Relaxed structures from a DFT study of TiI4 adsorbed on bare Ge(100), with buckled dimers (p(2×2))

They can include metastable forms and reference structures, such as a clean host or a free molecule. Learned potentials proposed many of the starting structures, and made any amorphous part.

A slab (Ge56H16I4Ti), relaxed in r2SCAN+rVV10 with the first 32 atoms held:
77
Lattice="11.3135 0 0 0 11.3135 0 0 0 31" pbc="T T F"
H 3.683 0.842 5.007
H 9.322 0.855 5
H 4.815 1.974 5.007
H 10.459 1.992 5
H 0.855 3.665 5
H 6.498 3.683 5.007
H 1.992 4.802 5
H 7.63 4.815 5.007
H 3.665 6.511 5
H 9.34 6.498 5.007
H 4.802 7.649 5
H 10.472 7.63 5.007
H 0.842 9.34 5.007
H 6.511 9.322 5
H 1.974 10.472 5.007
H 7.649 10.459 5
Ge 2.828 0 5.938
Ge 8.485 0 5.938
Ge 0 2.828 5.938
Ge 5.657 2.828 5.938
Ge 2.828 5.657 5.938
Ge 8.485 5.657 5.938
Ge 0 8.485 5.938
Ge 5.657 8.485 5.938
Ge 1.414 1.414 7.353
Ge 7.071 1.414 7.353
Ge 4.243 4.243 7.353
Ge 9.899 4.243 7.353
Ge 1.414 7.071 7.353
Ge 7.071 7.071 7.353
Ge 4.243 9.899 7.353
Ge 9.899 9.899 7.353
Ge 11.296 0.025 8.761
Ge 8.528 2.791 8.765
Ge 2.788 2.866 8.761
Ge 0.013 5.638 8.753
Ge 5.652 5.661 8.767
Ge 2.86 8.455 8.762
Ge 8.452 8.52 8.756
Ge 5.663 11.301 8.755
Ge 4.215 1.418 10.085
Ge 7.098 4.22 10.104
Ge 9.88 7.068 10.071
Ge 1.416 9.896 10.082
Ge 4.253 7.055 10.248
Ge 7.064 9.928 10.241
Ge 9.924 1.415 10.279
Ge 1.387 4.25 10.261
Ge 11.284 8.498 11.427
Ge 2.786 0.027 11.482
Ge 5.646 2.81 11.467
Ge 8.504 5.649 11.49
Ge 8.484 0.006 11.713
Ge 2.841 5.636 11.7
Ge 5.691 8.464 11.678
Ge 11.31 2.854 11.765
Ge 1.361 7.168 12.948
Ge 4.231 4.087 13.041
Ge 7.244 7.116 13.045
Ge 9.846 9.715 13.003
Ge 4.212 9.955 12.976
Ge 1.58 1.478 13.099
Ge 7.136 1.594 13.076
Ge 9.747 4.255 13.106
Ge 4.989 0.778 13.876
Ge 6.348 4.995 13.853
Ge 0.539 10.738 13.987
Ge 10.627 6.36 14.071
Ge 2.335 9.038 14.243
Ge 3.271 2.443 14.703
Ge 8.047 3.298 14.703
Ge 8.866 8.128 14.697
I 4.253 6.7 15.978
Ti 2.057 7.998 16.618
I 0.267 5.976 16.72
I 0.27 10.236 16.687
I 2.761 8.64 19.021

A slab (Ge56H16I4Ti), relaxed in r2SCAN+rVV10 with the first 32 atoms held:
77
Lattice="11.3135 0 0 0 11.3135 0 0 0 31" pbc="T T F"
H 3.683 0.842 5.007
H 9.322 0.855 5
H 4.815 1.974 5.007
H 10.459 1.992 5
H 0.855 3.665 5
H 6.498 3.683 5.007
H 1.992 4.802 5
H 7.63 4.815 5.007
H 3.665 6.511 5
H 9.34 6.498 5.007
H 4.802 7.649 5
H 10.472 7.63 5.007
H 0.842 9.34 5.007
H 6.511 9.322 5
H 1.974 10.472 5.007
H 7.649 10.459 5
Ge 2.828 0 5.938
Ge 8.485 0 5.938
Ge 0 2.828 5.938
Ge 5.657 2.828 5.938
Ge 2.828 5.657 5.938
Ge 8.485 5.657 5.938
Ge 0 8.485 5.938
Ge 5.657 8.485 5.938
Ge 1.414 1.414 7.353
Ge 7.071 1.414 7.353
Ge 4.243 4.243 7.353
Ge 9.899 4.243 7.353
Ge 1.414 7.071 7.353
Ge 7.071 7.071 7.353
Ge 4.243 9.899 7.353
Ge 9.899 9.899 7.353
Ge 11.266 0.047 8.737
Ge 8.514 2.799 8.782
Ge 2.792 2.865 8.757
Ge 0.015 5.644 8.762
Ge 5.672 5.642 8.771
Ge 2.871 8.442 8.758
Ge 8.448 8.521 8.758
Ge 5.67 11.298 8.762
Ge 1.397 9.916 10.004
Ge 4.248 1.452 10.083
Ge 9.862 7.064 10.084
Ge 7.097 4.216 10.161
Ge 4.28 7.033 10.241
Ge 9.905 1.408 10.289
Ge 1.39 4.239 10.257
Ge 7.074 9.923 10.257
Ge 0.002 8.521 11.379
Ge 2.792 11.312 11.379
Ge 5.666 2.789 11.543
Ge 8.524 5.647 11.543
Ge 2.878 5.597 11.685
Ge 5.716 8.435 11.685
Ge 8.475 0.009 11.761
Ge 11.304 2.839 11.761
Ge 1.377 7.157 12.835
Ge 4.156 9.936 12.834
Ge 1.625 1.46 13.046
Ge 9.853 9.688 13.046
Ge 4.221 4.047 13.09
Ge 7.266 7.093 13.09
Ge 7.085 1.544 13.156
Ge 9.769 4.229 13.156
Ge 0.621 10.692 13.812
Ge 6.272 5.041 14.02
Ge 4.991 0.551 14.098
Ge 10.764 6.322 14.1
Ge 2.375 8.939 14.23
Ge 3.259 2.373 14.753
Ge 8.038 3.275 14.772
Ge 8.939 8.056 14.754
I 1.2 6.063 16.316
I 5.249 10.109 16.314
Ti 3.304 8.011 16.432
I 5.201 6.109 16.545
I 2.448 8.863 18.692

A slab (Ge56H16I4Ti), relaxed in r2SCAN+rVV10 with the first 32 atoms held:
77
Lattice="11.3135 0 0 0 11.3135 0 0 0 31" pbc="T T F"
H 3.683 0.842 5.007
H 9.322 0.855 5
H 4.815 1.974 5.007
H 10.459 1.992 5
H 0.855 3.665 5
H 6.498 3.683 5.007
H 1.992 4.802 5
H 7.63 4.815 5.007
H 3.665 6.511 5
H 9.34 6.498 5.007
H 4.802 7.649 5
H 10.472 7.63 5.007
H 0.842 9.34 5.007
H 6.511 9.322 5
H 1.974 10.472 5.007
H 7.649 10.459 5
Ge 2.828 0 5.938
Ge 8.485 0 5.938
Ge 0 2.828 5.938
Ge 5.657 2.828 5.938
Ge 2.828 5.657 5.938
Ge 8.485 5.657 5.938
Ge 0 8.485 5.938
Ge 5.657 8.485 5.938
Ge 1.414 1.414 7.353
Ge 7.071 1.414 7.353
Ge 4.243 4.243 7.353
Ge 9.899 4.243 7.353
Ge 1.414 7.071 7.353
Ge 7.071 7.071 7.353
Ge 4.243 9.899 7.353
Ge 9.899 9.899 7.353
Ge 8.517 2.793 8.747
Ge 0.025 5.622 8.742
Ge 5.659 0.005 8.752
Ge 11.311 0.014 8.762
Ge 2.801 2.87 8.774
Ge 5.632 5.672 8.789
Ge 2.858 8.455 8.76
Ge 8.451 8.511 8.757
Ge 4.208 1.404 10.121
Ge 7.067 4.183 10.102
Ge 9.91 7.066 10.053
Ge 1.438 9.894 10.094
Ge 9.941 1.449 10.236
Ge 7.029 9.912 10.22
Ge 1.413 4.271 10.267
Ge 4.218 7.062 10.288
Ge 8.537 5.589 11.42
Ge 0.07 8.403 11.42
Ge 2.821 11.305 11.514
Ge 5.652 2.791 11.55
Ge 8.509 11.306 11.601
Ge 0.036 2.841 11.736
Ge 5.571 8.578 11.708
Ge 2.749 5.717 11.785
Ge 7.137 7.061 12.842
Ge 9.984 9.802 12.819
Ge 1.558 1.407 13.058
Ge 7.054 1.353 13.052
Ge 4.057 4.019 13.077
Ge 10.058 4.511 13.062
Ge 4.02 9.919 13.143
Ge 1.304 7.223 13.172
Ge 6.14 5.055 13.739
Ge 8.026 3.431 13.954
Ge 9.117 7.876 14.054
Ge 0.532 10.728 14.087
Ge 5.066 0.509 14.401
Ge 3.214 2.334 14.732
Ge 10.929 6.148 14.773
Ge 2.325 8.925 14.791
Ti 7.12 0.465 15.824
I 10.166 0.619 15.925
I 7.551 9.008 16.011
I 7.54 3.164 16.606
I 5.647 0.181 17.957
